Relaxed structures: FeNiF6

Hydrostatic pressure was applied to FeNiF6. The atoms and the lattice relaxed at each pressure.

FeNiF6 (R-3), spin-polarized, relaxed in PBEsol (Quantum ESPRESSO):
{"group": "R-3", "cell": {"a": 5.028, "c": 13.064}, "sites": [["F", "18f", 0.0005, 0.6059, 0.7495], ["Fe", "3a", 0, 0, 0], ["Ni", "3b", 0, 0, 0.5]]}

FeNiF6 (R-3), at 2 GPa, spin-polarized, relaxed in r2SCAN (VASP):
{"group": "R-3", "cell": {"a": 4.821, "c": 13.15}, "sites": [["F", "18f", 0.0004, 0.3646, 0.7495], ["Fe", "3a", 0, 0, 0], ["Ni", "3b", 0, 0, 0.5]]}

FeNiF6 (R-3), at 2 GPa, spin-polarized, relaxed in PBEsol (Quantum ESPRESSO):
{"group": "R-3", "cell": {"a": 4.872, "c": 13.079}, "sites": [["F", "18f", 0.0001, 0.6281, 0.2505], ["Fe", "3a", 0, 0, 0], ["Ni", "3b", 0, 0, 0.5]]}

FeNiF6 (R-3), at 4 GPa, spin-polarized, relaxed in r2SCAN (VASP):
{"group": "R-3", "cell": {"a": 4.74, "c": 13.14}, "sites": [["F", "18f", 0.0001, 0.3546, 0.7496], ["Fe", "3a", 0, 0, 0], ["Ni", "3b", 0, 0, 0.5]]}

FeNiF6 (R-3), at 4 GPa, spin-polarized, relaxed in PBEsol (Quantum ESPRESSO):
{"group": "R-3", "cell": {"a": 4.771, "c": 13.08}, "sites": [["F", "18f", 0.0004, 0.6415, 0.2504], ["Fe", "3a", 0, 0, 0], ["Ni", "3b", 0, 0, 0.5]]}

FeNiF6 (R-3), at 8 GPa, spin-polarized, relaxed in r2SCAN (VASP):
{"group": "R-3", "cell": {"a": 4.633, "c": 13.081}, "sites": [["F", "18f", 0.0002, 0.658, 0.2503], ["Fe", "3a", 0, 0, 0], ["Ni", "3b", 0, 0, 0.5]]}

FeNiF6 (R-3), at 8 GPa, spin-polarized, relaxed in PBEsol (Quantum ESPRESSO):
{"group": "R-3", "cell": {"a": 4.644, "c": 13.034}, "sites": [["F", "18f", 0.0006, 0.344, 0.2503], ["Fe", "3a", 0, 0, 0], ["Ni", "3b", 0, 0, 0.5]]}
